Relaxed structures from a DFT study of IrCp(CO)2 adsorbed on Al/Ir-terminated IrAl(110)

They can include metastable forms and reference structures, such as a clean host or a free molecule. Learned potentials proposed many of the starting structures, and made any amorphous part.

A slab (Al56C7H5Ir57O2), relaxed in rev-vdW-DF2 with the first 56 atoms held:
127
Lattice="14.7277 0 0 -4.9092 12.1497 0 0 0 25" pbc="T T F"
Al 3.682 0 6
Al 11.046 0 6
Ir 1.227 0.868 6
Ir 8.591 0.868 6
Al 6.137 1.736 6
Al 13.5 1.736 6
Ir 3.682 2.603 6
Ir 11.046 2.603 6
Al 1.227 3.471 6
Al 8.591 3.471 6
Ir -1.227 4.339 6
Ir 6.137 4.339 6
Al 3.682 5.207 6
Al 11.046 5.207 6
Ir 1.227 6.075 6
Ir 8.591 6.075 6
Al -1.227 6.943 6
Al 6.137 6.943 6
Ir 3.682 7.811 6
Ir 11.046 7.811 6
Al 1.227 8.678 6
Al 8.591 8.678 6
Ir -1.227 9.546 6
Ir 6.137 9.546 6
Al -3.682 10.414 6
Al 3.682 10.414 6
Ir 1.227 11.282 6
Ir 8.591 11.282 6
Al 0 0 8.126
Al 7.364 0 8.126
Ir 4.909 0.868 8.126
Ir 12.273 0.868 8.126
Al 2.455 1.736 8.126
Al 9.819 1.736 8.126
Ir 0 2.603 8.126
Ir 7.364 2.603 8.126
Al 4.909 3.471 8.126
Al 12.273 3.471 8.126
Ir 2.455 4.339 8.126
Ir 9.819 4.339 8.126
Al 0 5.207 8.126
Al 7.364 5.207 8.126
Ir -2.455 6.075 8.126
Ir 4.909 6.075 8.126
Al 2.455 6.943 8.126
Al 9.819 6.943 8.126
Ir 0 7.811 8.126
Ir 7.364 7.811 8.126
Al -2.455 8.678 8.126
Al 4.909 8.678 8.126
Ir 2.455 9.546 8.126
Ir 9.819 9.546 8.126
Al 0 10.414 8.126
Al 7.364 10.414 8.126
Ir -2.455 11.282 8.126
Ir 4.909 11.282 8.126
Ir 1.217 0.908 10.205
Ir 8.594 0.87 10.196
Ir 3.68 2.614 10.197
Ir 11.023 2.617 10.223
Ir 6.136 4.337 10.196
Ir -1.233 4.366 10.223
Ir 8.61 6.033 10.228
Ir 1.222 6.074 10.196
Ir 3.676 7.807 10.19
Ir 11.078 7.778 10.228
Ir -1.224 9.55 10.194
Ir 6.126 9.551 10.194
Ir 1.228 11.288 10.19
Ir 8.559 11.31 10.203
Al 3.683 0.01 10.257
Al 6.132 1.735 10.259
Al 13.508 1.726 10.293
Al 1.237 3.479 10.288
Al 8.575 3.462 10.28
Al 3.679 5.209 10.261
Al 11.043 5.212 10.274
Al 6.131 6.944 10.261
Al -1.214 6.96 10.282
Al 1.231 8.686 10.26
Al 8.587 8.68 10.256
Al -3.684 10.425 10.26
Al 3.677 10.411 10.264
Al 6.125 12.14 10.292
Al 12.322 3.404 12.245
Ir 4.912 0.875 12.27
Ir 7.341 2.586 12.271
Ir 2.474 4.355 12.287
Ir 4.89 6.08 12.269
Ir 0.025 7.836 12.272
Ir 7.333 7.827 12.263
Ir 2.447 9.549 12.271
Ir 9.804 9.556 12.256
Ir -2.426 11.304 12.265
Ir 4.879 11.258 12.289
Ir 12.334 0.86 12.412
Al 9.806 1.678 12.422
Ir -0.01 2.546 12.411
Al 0.05 5.208 12.421
Al -4.858 12.099 12.431
Al 2.478 1.751 12.506
Al 4.906 3.472 12.517
Ir 9.729 4.396 12.466
Al 7.287 5.232 12.48
Ir -2.478 6.179 12.467
Al 2.466 6.966 12.526
Al 9.75 7.022 12.459
Al 4.885 8.666 12.525
Al -2.453 8.762 12.482
Al 0.018 10.436 12.529
Al 7.343 10.405 12.504
Al 2.428 12.132 12.526
C 9.626 4.25 14.448
Ir 11.709 4.269 14.378
C -2.316 6.231 14.448
C 12.742 1.477 14.492
C -0.731 2.367 14.491
H 12.919 0.483 14.939
H 0.149 1.871 14.938
C 11.757 2.229 15.345
C -1.112 3.547 15.342
O 8.934 4.215 15.407
O -2.061 6.872 15.41
H -0.386 4.303 15.648
H 10.802 1.796 15.652
C 12.442 3.234 16.101
H 12.103 3.713 17.02

A slab (Al56C7H5Ir57O2), relaxed in rev-vdW-DF2 with the first 56 atoms held:
127
Lattice="14.7277 0 0 -4.9092 12.1497 0 0 0 25" pbc="T T F"
Al 3.682 0 6
Al 11.046 0 6
Ir 1.227 0.868 6
Ir 8.591 0.868 6
Al 6.137 1.736 6
Al 13.5 1.736 6
Ir 3.682 2.603 6
Ir 11.046 2.603 6
Al 1.227 3.471 6
Al 8.591 3.471 6
Ir -1.227 4.339 6
Ir 6.137 4.339 6
Al 3.682 5.207 6
Al 11.046 5.207 6
Ir 1.227 6.075 6
Ir 8.591 6.075 6
Al -1.227 6.943 6
Al 6.137 6.943 6
Ir 3.682 7.811 6
Ir 11.046 7.811 6
Al 1.227 8.678 6
Al 8.591 8.678 6
Ir -1.227 9.546 6
Ir 6.137 9.546 6
Al -3.682 10.414 6
Al 3.682 10.414 6
Ir 1.227 11.282 6
Ir 8.591 11.282 6
Al 0 0 8.126
Al 7.364 0 8.126
Ir 4.909 0.868 8.126
Ir 12.273 0.868 8.126
Al 2.455 1.736 8.126
Al 9.819 1.736 8.126
Ir 0 2.603 8.126
Ir 7.364 2.603 8.126
Al 4.909 3.471 8.126
Al 12.273 3.471 8.126
Ir 2.455 4.339 8.126
Ir 9.819 4.339 8.126
Al 0 5.207 8.126
Al 7.364 5.207 8.126
Ir -2.455 6.075 8.126
Ir 4.909 6.075 8.126
Al 2.455 6.943 8.126
Al 9.819 6.943 8.126
Ir 0 7.811 8.126
Ir 7.364 7.811 8.126
Al -2.455 8.678 8.126
Al 4.909 8.678 8.126
Ir 2.455 9.546 8.126
Ir 9.819 9.546 8.126
Al 0 10.414 8.126
Al 7.364 10.414 8.126
Ir -2.455 11.282 8.126
Ir 4.909 11.282 8.126
Ir 1.229 0.875 10.193
Ir 8.567 0.909 10.238
Al 13.504 1.741 10.246
Ir 3.682 2.605 10.197
Ir 11.015 2.64 10.238
Ir -1.235 4.344 10.196
Ir 6.15 4.303 10.227
Ir 1.22 6.074 10.193
Ir 8.621 6.051 10.227
Ir 3.671 7.817 10.189
Ir 11.047 7.813 10.195
Ir -1.228 9.55 10.193
Ir 6.136 9.549 10.183
Al 3.674 10.412 10.248
Ir 1.223 11.288 10.196
Ir 8.599 11.28 10.187
Al 3.678 0.003 10.258
Al 11.046 0.001 10.262
Al 6.13 1.73 10.298
Al 1.224 3.474 10.27
Al 8.591 3.472 10.272
Al 3.672 5.21 10.254
Al 11.052 5.213 10.296
Al -1.228 6.947 10.258
Al 6.13 6.952 10.261
Al 1.222 8.678 10.272
Al 8.594 8.688 10.254
Al -3.678 10.42 10.27
Ir 12.32 0.875 12.248
Ir 4.884 11.243 12.249
Ir 4.875 0.857 12.279
Ir -0.008 2.599 12.272
Ir 2.444 4.358 12.272
Ir -2.436 6.104 12.279
Ir 4.867 6.088 12.256
Ir -0.02 7.806 12.273
Ir 7.37 7.852 12.257
Ir 2.453 9.548 12.274
Ir 9.815 9.563 12.273
Ir -2.443 11.3 12.272
Al 12.293 3.493 12.446
Al 7.282 5.32 12.396
Al 2.426 12.134 12.447
Al 0.022 0 12.519
Al 9.881 1.65 12.456
Al 2.428 1.75 12.519
Ir 7.347 2.676 12.458
Al 4.844 3.478 12.48
Ir 9.757 4.38 12.459
Al 0.006 5.204 12.514
Al 2.428 6.96 12.519
Al 9.836 7.009 12.485
Al -2.455 8.714 12.519
Al 4.905 8.668 12.512
Al -0.004 10.395 12.516
Al 7.357 10.441 12.493
C 7.106 3.136 14.392
C 9.392 4.764 14.389
Ir 9.107 2.745 14.655
H 4.777 11.906 15.12
H 11.819 1.402 15.195
O 6.254 3.399 15.186
O 9.413 5.658 15.181
C 9.737 0.714 15.639
C 10.859 1.58 15.678
C 8.657 1.355 16.345
C 10.483 2.76 16.416
H 7.658 0.948 16.484
H 11.123 3.617 16.615
C 9.139 2.596 16.883
H 8.567 3.309 17.47

A slab (Al56C7H5Ir57O2), relaxed in rev-vdW-DF2 with the first 56 atoms held:
127
Lattice="14.7277 0 0 -4.9092 12.1497 0 0 0 25" pbc="T T F"
Al 3.682 0 6
Al 11.046 0 6
Ir 1.227 0.868 6
Ir 8.591 0.868 6
Al 6.137 1.736 6
Al 13.5 1.736 6
Ir 3.682 2.603 6
Ir 11.046 2.603 6
Al 1.227 3.471 6
Al 8.591 3.471 6
Ir -1.227 4.339 6
Ir 6.137 4.339 6
Al 3.682 5.207 6
Al 11.046 5.207 6
Ir 1.227 6.075 6
Ir 8.591 6.075 6
Al -1.227 6.943 6
Al 6.137 6.943 6
Ir 3.682 7.811 6
Ir 11.046 7.811 6
Al 1.227 8.678 6
Al 8.591 8.678 6
Ir -1.227 9.546 6
Ir 6.137 9.546 6
Al -3.682 10.414 6
Al 3.682 10.414 6
Ir 1.227 11.282 6
Ir 8.591 11.282 6
Al 0 0 8.126
Al 7.364 0 8.126
Ir 4.909 0.868 8.126
Ir 12.273 0.868 8.126
Al 2.455 1.736 8.126
Al 9.819 1.736 8.126
Ir 0 2.603 8.126
Ir 7.364 2.603 8.126
Al 4.909 3.471 8.126
Al 12.273 3.471 8.126
Ir 2.455 4.339 8.126
Ir 9.819 4.339 8.126
Al 0 5.207 8.126
Al 7.364 5.207 8.126
Ir -2.455 6.075 8.126
Ir 4.909 6.075 8.126
Al 2.455 6.943 8.126
Al 9.819 6.943 8.126
Ir 0 7.811 8.126
Ir 7.364 7.811 8.126
Al -2.455 8.678 8.126
Al 4.909 8.678 8.126
Ir 2.455 9.546 8.126
Ir 9.819 9.546 8.126
Al 0 10.414 8.126
Al 7.364 10.414 8.126
Ir -2.455 11.282 8.126
Ir 4.909 11.282 8.126
Ir 1.226 0.866 10.195
Ir 8.602 0.861 10.189
Ir 3.652 2.628 10.227
Ir 11.053 2.604 10.193
Ir -1.22 4.335 10.196
Ir 6.123 4.375 10.227
Ir 1.258 6.039 10.239
Ir 8.591 6.073 10.197
Al -1.231 6.937 10.246
Ir 3.707 7.769 10.238
Ir 11.045 7.803 10.193
Ir -1.235 9.548 10.187
Ir 6.141 9.54 10.196
Al 3.69 10.416 10.247
Ir 1.228 11.28 10.183
Ir 8.592 11.279 10.193
Al 11.051 0 10.273
Al 6.143 1.726 10.261
Al 13.501 1.731 10.258
Al 1.221 3.466 10.296
Al 8.601 3.469 10.254
Al 3.682 5.207 10.272
Al 11.049 5.205 10.27
Al 6.144 6.948 10.298
Al 1.227 8.678 10.262
Al 8.595 8.675 10.258
Al -3.685 10.408 10.27
Al -1.23 12.14 10.254
Ir -0.047 7.804 12.249
Ir 2.48 9.585 12.248
Ir 4.903 0.826 12.257
Ir 12.293 0.872 12.273
Ir -0.019 2.574 12.278
Ir 7.406 2.59 12.255
Ir 9.83 4.32 12.272
Ir -2.447 6.079 12.272
Ir 7.398 7.821 12.28
Ir 9.806 9.528 12.272
Ir -2.451 11.265 12.273
Ir 4.911 11.279 12.275
Al 4.99 3.357 12.395
Al -0.021 5.186 12.445
Al 4.938 8.694 12.446
Al 7.368 0.01 12.511
Al 2.437 1.67 12.485
Al 9.845 1.718 12.519
Al 12.267 3.474 12.514
Ir 2.515 4.299 12.458
Al 7.43 5.199 12.481
Ir 4.927 6.001 12.458
Al 9.845 6.928 12.519
Al 2.394 7.029 12.456
Al -2.477 8.678 12.519
Al 0.008 10.388 12.493
Al 7.368 10.433 12.516
Al 9.819 12.114 12.519
C 2.865 3.919 14.39
C 5.166 5.526 14.389
Ir 3.17 5.935 14.655
H 0.594 7.579 15.084
O 2.827 3.029 15.186
O 6.018 5.247 15.179
H 2.916 8.941 15.239
C 1.489 7.26 15.618
C 2.71 7.975 15.699
C 1.665 6.006 16.302
H 0.911 5.228 16.408
C 3.645 7.176 16.453
H 4.673 7.446 16.683
C 2.981 5.982 16.878
H 3.413 5.173 17.461

A slab (Al56C7H5Ir57O2), relaxed in rev-vdW-DF2 with the first 56 atoms held:
127
Lattice="14.7277 0 0 -4.9092 12.1497 0 0 0 25" pbc="T T F"
Al 3.682 0 6
Al 11.046 0 6
Ir 1.227 0.868 6
Ir 8.591 0.868 6
Al 6.137 1.736 6
Al 13.5 1.736 6
Ir 3.682 2.603 6
Ir 11.046 2.603 6
Al 1.227 3.471 6
Al 8.591 3.471 6
Ir -1.227 4.339 6
Ir 6.137 4.339 6
Al 3.682 5.207 6
Al 11.046 5.207 6
Ir 1.227 6.075 6
Ir 8.591 6.075 6
Al -1.227 6.943 6
Al 6.137 6.943 6
Ir 3.682 7.811 6
Ir 11.046 7.811 6
Al 1.227 8.678 6
Al 8.591 8.678 6
Ir -1.227 9.546 6
Ir 6.137 9.546 6
Al -3.682 10.414 6
Al 3.682 10.414 6
Ir 1.227 11.282 6
Ir 8.591 11.282 6
Al 0 0 8.126
Al 7.364 0 8.126
Ir 4.909 0.868 8.126
Ir 12.273 0.868 8.126
Al 2.455 1.736 8.126
Al 9.819 1.736 8.126
Ir 0 2.603 8.126
Ir 7.364 2.603 8.126
Al 4.909 3.471 8.126
Al 12.273 3.471 8.126
Ir 2.455 4.339 8.126
Ir 9.819 4.339 8.126
Al 0 5.207 8.126
Al 7.364 5.207 8.126
Ir -2.455 6.075 8.126
Ir 4.909 6.075 8.126
Al 2.455 6.943 8.126
Al 9.819 6.943 8.126
Ir 0 7.811 8.126
Ir 7.364 7.811 8.126
Al -2.455 8.678 8.126
Al 4.909 8.678 8.126
Ir 2.455 9.546 8.126
Ir 9.819 9.546 8.126
Al 0 10.414 8.126
Al 7.364 10.414 8.126
Ir -2.455 11.282 8.126
Ir 4.909 11.282 8.126
Ir 1.234 0.863 10.196
Ir 8.598 0.874 10.22
Al 13.521 1.746 10.248
Ir 3.707 2.57 10.228
Ir 11.051 2.607 10.192
Ir -1.223 4.336 10.193
Al 11.06 5.223 10.248
Ir 1.23 6.071 10.197
Ir 8.59 6.078 10.193
Ir 3.657 7.841 10.228
Ir 11.042 7.818 10.192
Ir -1.235 9.538 10.178
Ir 6.1 9.605 10.25
Ir 1.206 11.266 10.17
Ir 8.59 11.287 10.194
Al 3.667 0 10.277
Al 11.066 0.023 10.273
Al 6.119 1.725 10.302
Al 1.239 3.468 10.266
Al 8.62 3.488 10.275
Ir 6.178 4.29 10.251
Al 3.693 5.202 10.268
Al -1.235 6.932 10.256
Al 6.128 6.951 10.267
Al 1.223 8.657 10.279
Al 8.583 8.683 10.265
Al -3.693 10.411 10.255
Al 3.664 10.4 10.301
Al 2.378 12.095 12.199
Ir 12.345 0.908 12.257
Ir 0.014 2.601 12.271
Ir 2.451 4.338 12.274
Ir 9.879 4.403 12.258
Ir -2.455 6.078 12.272
Ir 4.911 6.07 12.271
Ir -0.04 7.774 12.264
Ir 7.36 7.826 12.27
Ir 9.822 9.548 12.272
Ir -2.487 11.25 12.264
Ir 4.875 0.813 12.368
Al 9.943 1.83 12.438
Ir 2.393 9.529 12.368
Al -0.07 10.356 12.354
Al 0.019 0.003 12.531
Al 2.438 1.732 12.516
Ir 7.426 2.669 12.452
Al 4.889 3.465 12.499
Al 12.323 3.506 12.537
Al -0.007 5.186 12.523
Al 7.377 5.27 12.48
Al 2.445 6.919 12.515
Al 9.826 6.979 12.532
Al -2.482 8.653 12.531
Al 4.895 8.662 12.499
Al 7.42 10.413 12.48
Ir 4.988 11.321 12.451
Ir 8.303 0.667 14.216
C 1.519 10.496 14.257
C 0.584 11.814 14.257
C 7.718 2.746 14.4
C 5.158 11.577 14.4
H 0.978 9.65 14.72
H -0.395 11.583 14.716
C 6.229 0.585 15.182
C 2.633 10.888 15.18
O 7.764 3.385 15.393
O 5.781 11.409 15.391
H 5.776 1.523 15.502
H 3.369 10.151 15.5
C 2.319 12.055 15.937
H 7.675 0.222 16.879
